Relaxed structures from a DFT study of these cases:
- the reaction O-H* + Ru(EtCp)(dmpd) → O-Ru(dmpd)* + EtCpH (Ru(EtCp)(dmpd) = (2,4-dimethylpentadienyl)(ethylcyclopentadienyl)ruthenium) on amorphous SiO2 with 4.1 OH per nm²
- the reaction O-H* + Ru(EtCp)(dmpd) → O-Ru(EtCp)* + Hdmpd (Ru(EtCp)(dmpd) = (2,4-dimethylpentadienyl)(ethylcyclopentadienyl)ruthenium) on amorphous SiO2 with 4.1 OH per nm²
- (2,4-dimethylpentadienyl)(ethylcyclopentadienyl)ruthenium adsorbed on amorphous SiO2 with 4.1 OH per nm²

They can include metastable forms and reference structures, such as a clean host or a free molecule. Learned potentials proposed many of the starting structures, and made any amorphous part.

A slab (C14H32O60RuSi29), relaxed in r2SCAN+rVV10 with the first 34 atoms held:
136
Lattice="12.0481 0 0 -0.1842 12.0409 0 0 0 32.5" pbc="T T F"
H 6.495 8.504 6
H 1.397 2.37 6.221
H 5.891 4.253 6.189
H 11.44 11.547 6.236
O 0.269 11.59 6.618
O 0.771 2.226 6.933
O 8.161 3.645 7.092
H 10.634 4.226 7.212
Si 6.606 3.958 7.436
Si 6.571 8.685 7.449
Si 0.771 0.764 7.654
O 7.192 10.182 7.744
H 2.94 4.14 7.884
Si 9.444 3.98 8.027
O 5.941 2.668 8.148
O 7.549 7.546 8.092
O 5.076 8.57 8.086
O 2.237 0.405 8.21
O 6.488 5.182 8.481
O 9.145 0.083 8.704
O 11.695 0.874 8.784
O 9.067 5.368 8.81
O 3.884 10.753 8.875
O 9.703 2.679 8.951
Si 7.654 6.183 8.968
Si 7.948 10.878 9
Si 3.326 0.06 9.346
Si 10.2 1.178 9.301
Si 4.285 9.267 9.312
O 8.806 9.659 9.647
O 2.968 8.441 9.835
O 6.863 11.426 10.101
O 5.329 9.28 10.562
O 2.308 11.819 10.685
Si 3.028 4.297 9.329
O 3.043 5.894 9.452
O 4.47 1.162 9.66
Si 5.369 2.508 9.664
O 4.392 3.741 9.994
O 1.817 3.605 10.156
O 7.319 6.426 10.534
Si 2.852 7.017 10.566
O 6.554 2.598 10.772
O 10.361 1.105 10.903
O 1.4 6.769 11.246
Si 9.189 9.47 11.218
O 11.737 3.293 11.54
O 10.661 10.027 11.515
O 4.126 7.032 11.586
Si 1.303 3.327 11.669
O 9.002 7.957 11.717
Si 7.107 11.491 11.704
O 9.045 3.178 11.783
Si 10.463 2.376 11.915
Si 4.965 8.399 11.912
O 7.982 0.851 12.042
Si 7.613 2.424 11.989
Si 7.661 7.07 11.973
Si 2.008 0.292 12.137
O 8.158 10.344 12.108
O 1.953 1.927 12.219
O 0.333 11.8 12.39
O 6.404 7.98 12.503
O 1.707 4.586 12.646
Si 1.165 6.134 12.728
O 5.859 11.327 12.721
Si 11.392 10.615 12.829
O 3.98 9.265 12.854
O 7.946 6.017 13.152
O 11.717 6.153 13.34
O 2.769 11.642 13.268
O 10.757 1.85 13.404
O 0.177 9.357 13.406
O 7.051 2.762 13.458
O 1.954 7.222 13.663
Si 3.37 10.288 13.949
O 10.335 11.29 13.888
H 3.738 5.427 14.375
Si 1.148 8.471 14.36
H 7.994 10.333 14.429
Si 5.963 11.275 14.369
Si 10.269 0.767 14.497
Si 8.307 6.322 14.729
O 9.725 7.131 14.744
O 8.745 1.13 14.848
H 4.863 2.733 14.772
H 5.405 5.447 14.845
O 6.255 0.718 14.945
Si 7.317 1.946 14.872
Si 11.226 6.559 14.869
O 2.267 9.523 14.868
O 7.132 10.25 14.856
O 4.57 10.694 14.94
H 3.133 2.773 15.032
H 7.072 8.165 15.183
C 4.389 5.504 15.255
H 4.381 7.66 15.293
O 7.177 7.238 15.436
O 0.172 7.743 15.428
C 4.107 2.916 15.531
O 8.557 4.965 15.545
H 7.891 4.22 15.748
H 11.983 0.581 15.939
O 11.088 0.919 15.886
H 10.468 4.833 15.941
O 11.319 5.297 15.868
O 7.1 2.977 16.045
C 4.177 6.828 15.965
C 4.154 4.306 16.093
H 3.148 6.923 16.32
H 4.175 1.011 16.787
C 4.215 2.092 16.793
H 4.852 6.928 16.817
C 3.813 4.265 17.425
H 7.495 0.128 17.55
H 8.891 1.215 17.458
Ru 5.848 3.098 17.833
C 3.759 2.891 17.885
H 3.62 5.128 18.042
C 8.133 0.805 18.122
H 8.598 5.633 18.108
H 8.798 3.332 18.305
H 7.008 6.372 18.303
C 7.317 1.87 18.794
H 3.299 2.562 18.805
C 7.852 3.206 18.825
C 7.744 5.721 18.779
H 8.639 0.206 18.885
H 5.635 0.593 18.977
C 7.143 4.387 19.105
C 6.008 1.57 19.276
C 5.794 4.267 19.601
H 5.226 5.194 19.578
H 8.07 6.215 19.699
H 5.657 1.884 20.25
H 5.61 3.698 20.506

A slab (C7H22O60RuSi29), relaxed in r2SCAN+rVV10 with the first 34 atoms held:
119
Lattice="12.0481 0 0 -0.1842 12.0409 0 0 0 32.5" pbc="T T F"
H 6.495 8.504 6
H 1.397 2.37 6.221
H 5.891 4.253 6.189
H 11.44 11.547 6.236
O 0.269 11.59 6.618
O 0.771 2.226 6.933
O 8.161 3.645 7.092
H 10.634 4.226 7.212
Si 6.606 3.958 7.436
Si 6.571 8.685 7.449
Si 0.771 0.764 7.654
O 7.192 10.182 7.744
H 2.94 4.14 7.884
Si 9.444 3.98 8.027
O 5.941 2.668 8.148
O 7.549 7.546 8.092
O 5.076 8.57 8.086
O 2.237 0.405 8.21
O 6.488 5.182 8.481
O 9.145 0.083 8.704
O 11.695 0.874 8.784
O 9.067 5.368 8.81
O 3.884 10.753 8.875
O 9.703 2.679 8.951
Si 7.654 6.183 8.968
Si 7.948 10.878 9
Si 3.326 0.06 9.346
Si 10.2 1.178 9.301
Si 4.285 9.267 9.312
O 8.806 9.659 9.647
O 2.968 8.441 9.835
O 6.863 11.426 10.101
O 5.329 9.28 10.562
O 2.308 11.819 10.685
Si 3.005 4.289 9.332
O 2.986 5.885 9.472
O 4.473 1.167 9.665
Si 5.368 2.521 9.679
O 4.382 3.753 9.985
O 1.805 3.564 10.151
O 7.305 6.434 10.526
Si 2.844 7.021 10.581
O 10.342 1.084 10.901
O 6.511 2.65 10.851
Si 9.212 9.482 11.209
O 1.411 6.79 11.308
O 10.714 9.961 11.474
O 11.732 3.252 11.569
O 4.139 7.029 11.573
Si 1.302 3.29 11.671
O 9 7.97 11.71
Si 7.111 11.488 11.709
O 9.048 3.18 11.777
Si 10.449 2.344 11.92
Si 7.643 7.115 11.939
Si 4.952 8.408 11.911
O 7.943 0.871 12.032
Si 7.613 2.443 12.036
Si 2.014 0.267 12.144
O 8.211 10.385 12.098
O 1.951 1.898 12.229
O 0.342 11.755 12.353
O 6.405 8.022 12.486
O 1.71 4.55 12.634
O 5.876 11.306 12.741
Si 1.186 6.091 12.763
Si 11.479 10.509 12.786
O 3.957 9.252 12.855
O 7.921 6.072 13.134
O 0.294 9.25 13.308
O 2.754 11.606 13.279
O 10.697 1.779 13.405
O 11.72 6.102 13.36
O 7.233 2.753 13.593
O 1.982 7.116 13.754
O 10.443 11.124 13.886
Si 3.355 10.26 13.97
Si 10.346 0.593 14.446
Si 1.179 8.403 14.378
Si 5.941 11.291 14.395
O 8.766 0.729 14.744
Si 8.187 6.496 14.685
O 9.703 7.033 14.834
H 8.017 10.601 14.768
Si 7.503 1.77 14.924
Si 11.223 6.495 14.88
O 2.28 9.463 14.898
O 7.118 10.281 14.91
O 4.56 10.684 14.942
O 6.242 0.748 14.956
H 7.667 4.342 14.951
H 7.134 8.48 15.128
O 7.154 7.527 15.335
O 0.125 7.728 15.414
O 8.018 5.076 15.487
O 11.273 0.741 15.764
O 11.358 5.201 15.838
H 11.405 1.623 16.119
O 7.677 2.644 16.21
H 10.577 4.916 16.355
Ru 8.458 4.067 17.365
H 8.608 7.601 17.452
H 10.315 7.203 17.752
H 11.629 2.99 18.04
H 6.843 6.127 18.094
C 9.309 7.179 18.173
H 10.588 1.559 18.282
H 10.909 5.146 18.591
C 7.503 5.427 18.606
C 8.887 5.8 18.596
C 10.891 2.521 18.697
C 9.892 4.824 18.802
H 8.297 1.8 18.899
C 9.696 3.405 18.922
H 9.3 7.837 19.048
C 8.393 2.866 19.084
H 7.039 4.951 19.461
H 11.388 2.318 19.651
H 7.699 3.247 19.823
